Relaxed structures: Fm-3m SrSe(100) on R-3m RbSmO2(0001)

6 cells of SrSe(100) on 10 of RbSmO2(0001), with [03-1] along [5-1-40]; the film is strained by −1.0% and −4.8% in the plane and +1.0% along its normal. The learned potential PET-MAD placed the film on the substrate, for up to three pairs of terminations. DFT then relaxed up to 6 Å on each side of the interface, with the rest of the substrate held and the rest of the film rigid, and the same atoms of each slab alone.

The interface (60 O, 30 Rb, 36 Se, 30 Sm and 36 Sr atoms), relaxed in r2SCAN+rVV10:
192
Lattice="-1.786 -9.2804 0 10.7161 -6.1869 0 0 0 51.84" pbc="T T F"
Rb 1.656 -9.359 6.766
Rb 8.8 -9.359 6.766
Rb -0.13 -6.265 6.766
Rb 7.014 -6.265 6.766
Rb 5.228 -3.172 6.766
O 3.497 -10.354 8.576
O 1.711 -7.261 8.576
O 8.855 -7.261 8.576
O -0.075 -4.167 8.576
O 7.069 -4.167 8.576
O 8.972 -13.379 8.698
O 0.042 -10.286 8.698
O 7.186 -10.286 8.698
O 5.4 -7.192 8.698
O 3.614 -4.099 8.698
Sm 7.154 -14.429 9.65
Sm 5.369 -11.335 9.65
Sm 3.583 -8.242 9.65
Sm 1.796 -5.149 9.65
Sm 0.011 -2.055 9.65
Sm 8.911 -11.352 9.785
Sm -0.019 -8.259 9.785
Sm 7.125 -8.259 9.785
Sm 5.339 -5.165 9.785
Sm 3.553 -2.072 9.785
O 7.102 -12.397 10.822
O 5.316 -9.303 10.822
O 3.53 -6.21 10.822
O 10.674 -6.21 10.822
O 1.744 -3.116 10.822
O 3.593 -12.36 10.875
O 1.807 -9.267 10.875
O 8.951 -9.267 10.875
O 0.021 -6.173 10.875
O 7.165 -6.173 10.875
Rb 8.93 -13.405 12.908
Rb 3.572 -10.312 12.908
Rb 7.144 -10.312 12.908
Rb 1.786 -7.218 12.908
Rb 5.358 -7.218 12.908
Rb 8.93 -7.218 12.908
Rb 0 -4.125 12.908
Rb 3.572 -4.125 12.908
Rb 7.144 -4.125 12.908
Rb 1.786 -1.031 12.908
O 5.358 -11.343 14.981
O 8.93 -11.343 14.981
O 0 -8.249 14.981
O 3.572 -8.249 14.981
O 7.144 -8.249 14.981
O 1.786 -5.156 14.981
O 5.358 -5.156 14.981
O 8.93 -5.156 14.981
O 0 -2.062 14.981
O 3.572 -2.062 14.981
Sm 7.144 -12.374 16.159
Sm 1.786 -9.28 16.159
Sm 5.358 -9.28 16.159
Sm 8.93 -9.28 16.159
Sm 0 -6.187 16.159
Sm 3.572 -6.187 16.159
Sm 7.144 -6.187 16.159
Sm 1.786 -3.094 16.159
Sm 5.358 -3.094 16.159
Sm 0 0 16.159
O 8.93 -13.405 17.338
O 3.572 -10.312 17.338
O 7.144 -10.312 17.338
O 1.786 -7.218 17.338
O 5.358 -7.218 17.338
O 8.93 -7.218 17.338
O 0 -4.125 17.338
O 3.572 -4.125 17.338
O 7.144 -4.125 17.338
O 1.786 -1.031 17.338
Rb 5.358 -11.343 19.411
Rb 8.93 -11.343 19.411
Rb 0 -8.249 19.411
Rb 3.572 -8.249 19.411
Rb 7.144 -8.249 19.411
Rb 1.786 -5.156 19.411
Rb 5.358 -5.156 19.411
Rb 8.93 -5.156 19.411
Rb 0 -2.062 19.411
Rb 3.572 -2.062 19.411
O 8.893 -9.307 21.448
O -0.036 -6.213 21.45
O 7.108 -6.212 21.446
O 5.322 -3.119 21.449
O 7.194 -12.351 21.52
O -1.733 -9.255 21.525
O 1.751 -9.307 21.451
O 5.407 -9.259 21.517
O 3.622 -6.161 21.521
O 1.839 -3.067 21.527
Sm 5.371 -13.405 22.565
Sm 3.584 -10.311 22.563
Sm 1.797 -7.214 22.57
Sm 8.945 -7.217 22.571
Sm 0.014 -4.122 22.576
Sm 7.133 -10.324 22.75
Sm 5.347 -7.23 22.748
Sm 8.918 -13.417 22.758
Sm 3.559 -4.137 22.76
Sm 1.774 -1.043 22.764
O 3.52 -8.288 23.746
O 1.729 -5.196 23.745
O 8.871 -5.193 23.746
O -0.06 -2.099 23.742
O 5.303 -11.381 23.75
O 1.885 -11.293 23.894
O 9.018 -11.298 23.889
O 0.097 -8.2 23.895
O 7.231 -8.205 23.882
O 5.451 -5.109 23.887
Rb 3.739 -12.286 25.621
Rb 1.971 -9.21 25.622
Rb 9.045 -9.213 25.622
Rb 0.14 -6.139 25.632
Rb 7.268 -6.104 25.615
Se 3.614 -10.234 29.192
Se 7.812 -9.161 29.227
Se 2.417 -6.112 29.239
Se 6.606 -5.052 29.198
Se 9.006 -13.291 29.25
Sr 6.328 -11.751 29.263
Sr 5.105 -7.644 29.257
Sr 9.314 -6.587 29.337
Sr 3.897 -3.531 29.319
Se 1.244 -1.968 29.276
Sr 0.934 -8.68 29.388
Sr -0.23 -4.535 29.4
Sr 8.985 -13.306 32.414
Se 6.312 -11.762 32.388
Sr 3.64 -10.221 32.388
Sr 7.793 -9.18 32.4
Se 0.956 -8.672 32.441
Se 5.12 -7.639 32.386
Se 9.287 -6.605 32.42
Sr 2.449 -6.097 32.41
Sr 6.609 -5.06 32.386
Se -0.237 -4.545 32.447
Se 3.931 -3.516 32.411
Sr 1.252 -1.968 32.424
Se 8.991 -13.31 35.557
Sr 6.312 -11.763 35.557
Se 3.633 -10.216 35.557
Se 7.8 -9.185 35.557
Sr 0.954 -8.67 35.557
Sr 5.121 -7.639 35.557
Sr 9.289 -6.607 35.557
Se 2.442 -6.092 35.557
Se 6.61 -5.061 35.557
Sr -0.237 -4.545 35.557
Sr 3.931 -3.514 35.557
Se 1.252 -1.967 35.557
Sr 8.991 -13.31 38.714
Se 6.312 -11.763 38.714
Sr 3.633 -10.216 38.714
Sr 7.8 -9.185 38.714
Se 0.954 -8.67 38.714
Se 5.121 -7.639 38.714
Se 9.289 -6.607 38.714
Sr 2.442 -6.092 38.714
Sr 6.61 -5.061 38.714
Se -0.237 -4.545 38.714
Se 3.931 -3.514 38.714
Sr 1.252 -1.967 38.714
Se 8.993 -13.307 41.847
Se 3.635 -10.213 41.847
Se 7.802 -9.182 41.847
Se 2.444 -6.089 41.847
Se 6.612 -5.058 41.847
Se 1.254 -1.964 41.847
Sr 6.316 -11.762 41.873
Sr 0.958 -8.669 41.873
Sr 5.125 -7.638 41.873
Sr 9.293 -6.607 41.873
Sr -0.233 -4.544 41.873
Sr 3.934 -3.513 41.873
Sr 8.994 -13.307 44.939
Sr 3.636 -10.214 44.939
Sr 7.804 -9.183 44.939
Sr 2.446 -6.089 44.939
Sr 6.613 -5.058 44.939
Sr 1.255 -1.964 44.939
Se 6.315 -11.76 45.028
Se 0.957 -8.666 45.028
Se 5.125 -7.635 45.028
Se 9.292 -6.604 45.028
Se -0.233 -4.542 45.028
Se 3.934 -3.511 45.028

The strained slab of Fm-3m SrSe(100) alone (36 Se and 36 Sr atoms), relaxed in r2SCAN+rVV10:
72
Lattice="-1.786 -9.2804 0 10.7161 -6.1869 0 0 0 28.8" pbc="T T F"
Se 9.005 -13.318 6.513
Se 3.647 -10.224 6.513
Se 7.815 -9.195 6.512
Se 2.457 -6.1 6.511
Se 6.625 -5.067 6.512
Se 1.265 -1.974 6.51
Sr 6.326 -11.771 6.6
Sr 0.967 -8.678 6.598
Sr 5.136 -7.647 6.597
Sr 9.304 -6.616 6.595
Sr -0.221 -4.554 6.6
Sr 3.946 -3.522 6.598
Sr 9.004 -13.32 9.661
Se 6.323 -11.771 9.689
Sr 3.644 -10.225 9.661
Sr 7.813 -9.195 9.66
Se 0.966 -8.678 9.688
Se 5.134 -7.647 9.687
Se 9.301 -6.616 9.687
Sr 2.458 -6.102 9.66
Sr 6.623 -5.07 9.661
Se -0.224 -4.554 9.689
Se 3.943 -3.522 9.688
Sr 1.264 -1.976 9.66
Se 9.003 -13.32 12.82
Sr 6.324 -11.773 12.82
Se 3.645 -10.226 12.82
Se 7.812 -9.195 12.82
Sr 0.966 -8.679 12.82
Sr 5.133 -7.648 12.82
Sr 9.3 -6.617 12.82
Se 2.454 -6.102 12.82
Se 6.622 -5.07 12.82
Sr -0.225 -4.555 12.82
Sr 3.943 -3.524 12.82
Se 1.264 -1.977 12.82
Sr 9.003 -13.32 15.977
Se 6.324 -11.773 15.977
Sr 3.645 -10.226 15.977
Sr 7.812 -9.195 15.977
Se 0.966 -8.679 15.977
Se 5.133 -7.648 15.977
Se 9.3 -6.617 15.977
Sr 2.454 -6.102 15.977
Sr 6.622 -5.07 15.977
Se -0.225 -4.555 15.977
Se 3.943 -3.524 15.977
Sr 1.264 -1.977 15.977
Se 9.005 -13.317 19.11
Sr 6.328 -11.772 19.135
Se 3.647 -10.223 19.11
Se 7.814 -9.192 19.11
Sr 0.97 -8.679 19.135
Sr 5.137 -7.647 19.135
Sr 9.304 -6.616 19.135
Se 2.456 -6.098 19.11
Se 6.623 -5.067 19.11
Sr -0.221 -4.554 19.135
Sr 3.946 -3.523 19.135
Se 1.266 -1.974 19.11
Sr 9.006 -13.317 22.201
Sr 3.648 -10.223 22.201
Sr 7.815 -9.192 22.201
Sr 2.457 -6.099 22.201
Sr 6.625 -5.068 22.201
Sr 1.267 -1.974 22.201
Se 6.327 -11.77 22.29
Se 0.969 -8.676 22.29
Se 5.136 -7.645 22.29
Se 9.304 -6.614 22.29
Se -0.222 -4.552 22.29
Se 3.946 -3.52 22.29
